Relaxed surfaces of Pt4Ag5 (I4/mmm)

Miller indices refer to the conventional cell with roughly a = 8.6 Å, c = 4.0 Å. A slab's termination, or an adsorbate's site, needn't be the most stable one. Unless it was free, the lattice is the bulk crystal's, which may come from another functional.

A (301) slab (20 Ag and 16 Pt atoms), relaxed in r2SCAN:
36
Lattice="8.4853 0 0 4.2427 7.4148 0 0 0 21.3844" pbc="T T F"
Ag 1.464 0.741 7.14
Ag 4.243 0.745 7.137
Ag 7.021 0.741 7.14
Ag 8.485 3.206 7.067
Ag 4.243 5.674 7.114
Pt 2.855 3.252 7.319
Pt 5.63 3.252 7.319
Pt 7.115 5.598 7.311
Pt 9.855 5.598 7.311
Pt 2.824 1.639 9.519
Pt 5.662 1.639 9.519
Ag 8.485 1.619 9.48
Pt 5.65 6.561 9.454
Ag 8.485 6.604 9.52
Pt 11.32 6.561 9.454
Ag 4.243 4.129 9.619
Ag 7.062 4.079 9.604
Ag 9.908 4.079 9.604
Ag 2.82 0.011 11.781
Ag 5.666 0.011 11.781
Ag 4.243 7.376 11.766
Pt 1.419 2.451 11.865
Ag 4.243 2.471 11.904
Pt 7.066 2.451 11.865
Pt 2.835 4.944 11.93
Pt 5.65 4.944 11.93
Ag 8.485 4.901 11.864
Pt 1.388 0.838 14.066
Pt 7.098 0.838 14.066
Pt 7.115 5.907 14.073
Pt 9.855 5.907 14.073
Ag 2.778 3.349 14.244
Ag 5.707 3.349 14.244
Ag 8.485 3.345 14.247
Ag 4.243 0.884 14.317
Ag 4.243 5.831 14.27

A (301) slab with O added as an adsorbate (20 Ag, 1 O and 16 Pt atoms), relaxed in r2SCAN with the first 18 atoms held:
37
Lattice="8.4853 0 0 4.2427 7.4148 0 0 0 21.3844" pbc="T T F"
Ag 8.485 3.206 5.817
Ag 1.464 0.741 5.89
Ag 4.243 0.745 5.887
Ag 7.021 0.741 5.89
Ag 4.243 5.674 5.864
Pt 2.855 3.252 6.069
Pt 5.63 3.252 6.069
Pt 7.115 5.598 6.061
Pt 9.855 5.598 6.061
Ag 8.485 1.619 8.23
Pt 5.65 6.561 8.204
Pt 11.32 6.561 8.204
Pt 2.824 1.639 8.269
Pt 5.662 1.639 8.269
Ag 8.485 6.604 8.27
Ag 4.243 4.129 8.369
Ag 7.062 4.079 8.354
Ag 9.908 4.079 8.354
Ag 4.243 7.379 10.521
Pt 1.417 2.472 10.618
Pt 7.068 2.472 10.618
Ag 8.485 4.912 10.641
Ag 7.056 7.408 10.558
Ag 9.915 7.408 10.558
Ag 4.243 2.448 10.655
Pt 2.837 4.931 10.688
Pt 5.648 4.931 10.688
Pt 1.393 0.842 12.813
Pt 7.092 0.842 12.813
Pt 7.004 5.821 12.887
Pt 9.967 5.821 12.887
Ag 2.793 3.314 13.009
Ag 5.692 3.314 13.009
Ag 8.485 3.283 13.006
Ag 4.243 5.817 13.012
Ag 4.243 0.92 13.083
O 8.485 6.282 14.119
